Relaxed point defects in Ni3Pt2 (P-1)

Each is one defect in a periodic cell, named by the atoms that it adds and removes. Nearby atoms may have rearranged, and its site needn't be the most stable one. Unless it was free, the lattice is the bulk crystal's, which may come from another functional.

One Ni vacancy (Ni35Pt24, net moment 38 μB), relaxed in r2SCAN:
59
Lattice="6.7953 3.4491 5.5366 -6.8026 3.4648 5.56 5.406 -6.6808 5.5264" pbc="T T T"
Pt 0.364 -0.554 1.239
Ni 1.19 -1.791 3.291
Ni 0.383 0.881 3.295
Pt 3.462 -1.03 4.289
Ni -1.874 1.508 4.344
Ni 4.227 -3.571 4.361
Ni 2.653 1.506 4.357
Pt 1.926 -2.922 5.521
Pt -4.189 2.164 5.535
Pt 0.34 2.154 5.519
Pt 4.888 2.16 5.521
Pt 1.224 -0.309 5.563
Pt 5.752 -0.317 5.553
Ni -1.086 0.344 6.73
Ni 3.449 0.339 6.717
Pt -0.324 -2.195 6.78
Pt 4.21 -2.219 6.774
Pt -1.899 2.881 6.795
Pt 2.64 2.873 6.782
Ni 2.753 -4.08 7.756
Ni 7.25 -4.089 7.752
Ni 6.464 -1.455 7.762
Ni 1.943 -1.433 7.778
Ni -3.366 0.989 7.778
Ni 1.175 0.981 7.776
Ni 5.705 0.978 7.763
Ni 0.378 3.644 7.791
Ni 4.911 3.646 7.77
Ni -4.175 3.657 7.793
Ni 0.493 -3.402 8.846
Ni 5.033 -3.426 8.814
Ni 9.56 -3.403 8.825
Ni 4.232 -0.76 8.845
Ni 8.762 -0.761 8.837
Ni 3.454 1.651 8.84
Ni -0.304 -0.752 8.866
Ni -1.076 1.66 8.851
Ni -1.877 4.326 8.869
Ni 2.652 4.311 8.862
Pt 2.77 -2.639 9.837
Pt 7.301 -2.641 9.828
Pt 1.193 2.424 9.85
Pt 5.728 2.428 9.831
Ni 1.951 -0.114 9.906
Ni 6.489 -0.112 9.888
Ni 0.385 4.964 9.912
Pt 0.507 -1.912 11.11
Pt 5.059 -1.917 11.104
Pt 9.615 -1.92 11.097
Pt -0.371 0.527 11.078
Pt 4.175 0.541 11.06
Pt 3.487 3.149 11.104
Ni 2.738 -1.263 12.264
Ni 7.289 -1.278 12.26
Pt 1.93 1.261 12.324
Ni 1.172 3.801 12.271
Ni 5 -0.622 13.314
Ni 4.208 2.029 13.328
Pt 5.029 0.823 15.397
